Relaxed structures: Pmn21 WTe2(001) on Fm-3m TiC(100)

4 cells of WTe2(001) on 9 of TiC(100), with [100] along [01-3]; the film is strained by +0.7% and −4.8% in the plane and +2.7% along its normal. The learned potential PET-MAD placed the film on the substrate, for up to three pairs of terminations. DFT then relaxed up to 6 Å on each side of the interface, with the rest of the substrate held and the rest of the film rigid, and the same atoms of each slab alone.

The interface (54 C, 32 Te, 54 Ti and 16 W atoms), relaxed in r2SCAN+rVV10:
156
Lattice="3.0589 6.1178 0 -12.2356 3.0589 0 0 0 38.4" pbc="T T F"
C -0.001 0 6.678
C -9.178 3.059 6.678
C -6.119 3.059 6.678
C -3.06 3.059 6.678
C -0.001 3.059 6.678
C -9.178 6.118 6.678
C -6.119 6.118 6.678
C -3.06 6.118 6.678
C -0.001 6.118 6.678
Ti -4.59 1.53 6.779
Ti -1.531 1.53 6.779
Ti -10.708 4.589 6.779
Ti -7.649 4.589 6.779
Ti -4.59 4.589 6.779
Ti -1.531 4.589 6.779
Ti 1.528 4.589 6.779
Ti -7.649 7.648 6.779
Ti -4.59 7.648 6.779
Ti -0.001 0.002 8.868
C -4.59 1.529 8.852
C -1.531 1.529 8.852
Ti -9.178 3.061 8.868
Ti -6.119 3.061 8.868
Ti -3.06 3.061 8.868
Ti -0.001 3.061 8.868
C -10.708 4.588 8.852
C -7.649 4.588 8.852
C -4.59 4.588 8.852
C -1.531 4.588 8.852
C 1.528 4.588 8.852
Ti -9.178 6.12 8.868
Ti -6.119 6.12 8.868
Ti -3.06 6.12 8.868
Ti -0.001 6.12 8.868
C -7.649 7.647 8.852
C -4.59 7.647 8.852
Ti -4.589 1.532 11.013
Ti -1.53 1.532 11.013
C -9.177 3.058 11.005
C -6.118 3.058 11.005
C -3.059 3.058 11.005
C 0 3.058 11.005
Ti -10.707 4.591 11.013
Ti -7.648 4.591 11.013
Ti -4.589 4.591 11.013
Ti -1.53 4.591 11.013
Ti 1.528 4.591 11.013
C -9.177 6.117 11.005
C -6.118 6.117 11.005
C -3.059 6.117 11.005
C 0 6.117 11.005
C 3.059 6.117 11.005
Ti -7.648 7.65 11.013
Ti -4.589 7.65 11.013
Ti -0.002 0.001 13.168
C -4.588 1.53 13.181
C -1.53 1.531 13.18
Ti -9.176 3.059 13.169
Ti -6.115 3.058 13.169
Ti -3.057 3.058 13.17
Ti 0.001 3.06 13.169
C -10.706 4.59 13.177
C -7.648 4.589 13.179
C -4.588 4.589 13.178
C -1.53 4.589 13.181
C 1.529 4.59 13.178
Ti -9.177 6.117 13.167
Ti -6.118 6.119 13.167
Ti -3.061 6.117 13.169
Ti -0.002 6.12 13.171
C -7.647 7.648 13.179
C -4.588 7.647 13.178
C 0 0.002 15.337
Ti -4.588 1.529 15.319
Ti -1.529 1.529 15.319
C -9.177 3.059 15.347
C -6.116 3.058 15.339
C 0.002 3.06 15.345
Ti -10.707 4.583 15.315
Ti -7.646 4.582 15.31
Ti -4.587 4.585 15.316
Ti -1.528 4.589 15.316
Ti 1.527 4.594 15.315
C -9.175 6.117 15.341
C -6.118 6.118 15.344
C -3.06 6.117 15.344
Ti -7.646 7.654 15.31
Ti -4.588 7.652 15.316
C -3.056 3.057 15.351
C -0.003 6.119 15.352
Ti -6.108 3.062 17.439
Ti -3.036 3.054 17.44
Ti 0.016 3.062 17.431
Ti -9.164 6.112 17.403
Ti -6.132 6.122 17.412
Ti -3.074 6.111 17.429
Ti -0.018 6.121 17.449
Ti 3.052 6.114 17.435
C -4.59 1.523 17.519
C -1.532 1.537 17.514
Ti -9.174 3.059 17.457
C -10.697 4.582 17.503
C -7.648 4.593 17.508
C -4.587 4.584 17.497
C -1.528 4.588 17.52
C 1.535 4.595 17.495
C -7.648 7.643 17.51
C -4.598 7.655 17.503
Te -5.716 3.096 20.388
Te 1.151 3.088 20.37
Te -4.105 6.126 20.372
Te 2.747 6.149 20.384
Te -9.164 3.133 20.93
Te -0.723 6.189 20.949
Te -2.298 3.13 20.953
Te -7.628 6.177 20.958
W -9.731 7.405 22.346
W -4.372 4.35 22.361
W -11.244 4.351 22.367
W -2.83 7.406 22.367
W -5.512 6.993 22.541
W -1.69 0.882 22.555
W -7.061 3.924 22.562
W -0.178 3.923 22.565
Te -7.609 8.207 23.941
Te -3.785 2.094 23.96
Te -9.143 5.16 23.958
Te -2.264 5.151 23.965
Te -7.26 2.122 24.559
Te -0.37 2.125 24.57
Te -5.734 5.193 24.554
Te 1.161 5.186 24.552
Te -9.652 3.521 27.689
Te -2.769 3.521 27.689
Te -8.122 6.58 27.689
Te -1.24 6.58 27.689
Te -0.848 0.46 28.28
Te -6.201 3.519 28.28
Te 0.682 3.519 28.28
Te -4.671 6.578 28.28
W -4.112 2.272 29.69
W -9.465 5.331 29.69
W -2.583 5.331 29.69
W -7.936 8.39 29.69
W -8.31 2.694 29.897
W -1.427 2.694 29.897
W -6.78 5.753 29.897
W 0.102 5.753 29.897
Te 0.657 1.451 31.316
Te -4.696 4.51 31.316
Te 2.187 4.51 31.316
Te -3.167 7.569 31.316
Te -2.767 1.445 31.895
Te -8.12 4.504 31.895
Te -1.237 4.504 31.895
Te -6.59 7.563 31.895

The strained slab of Pmn21 WTe2(001) alone (32 Te and 16 W atoms), relaxed in r2SCAN+rVV10:
48
Lattice="3.0589 6.1178 0 -12.2356 3.0589 0 0 0 25.6" pbc="T T F"
Te -4.606 2.494 7.044
Te -9.96 5.554 7.043
Te -3.077 5.553 7.043
Te -8.432 8.614 7.042
Te -8.086 2.539 7.639
Te -1.202 2.54 7.637
Te -6.557 5.598 7.638
Te 0.326 5.599 7.636
W -10.179 3.76 9.041
W -3.294 3.76 9.042
W -8.648 6.821 9.041
W -1.765 6.818 9.042
W -0.624 0.269 9.238
W -5.975 3.328 9.238
W 0.907 3.33 9.238
W -4.446 6.385 9.238
Te -2.714 1.491 10.639
Te -1.184 4.55 10.639
Te -8.066 4.551 10.636
Te -6.536 7.609 10.637
Te 0.685 1.538 11.24
Te -4.666 4.594 11.241
Te 2.215 4.596 11.241
Te -3.138 7.654 11.24
Te -9.332 3.292 14.356
Te -2.449 3.292 14.356
Te -7.802 6.351 14.356
Te -0.92 6.351 14.356
Te -0.528 0.231 14.946
Te -5.881 3.289 14.946
Te 1.002 3.289 14.946
Te -4.351 6.348 14.946
W -3.792 2.043 16.357
W -9.145 5.102 16.357
W -2.263 5.102 16.357
W -7.616 8.161 16.357
W -7.99 2.465 16.563
W -1.107 2.465 16.563
W -6.46 5.524 16.563
W 0.422 5.524 16.563
Te -11.258 4.281 17.983
Te -4.376 4.281 17.983
Te -9.729 7.34 17.983
Te -2.846 7.34 17.983
Te -2.447 1.216 18.561
Te -7.8 4.274 18.561
Te -0.917 4.274 18.561
Te -6.27 7.333 18.561
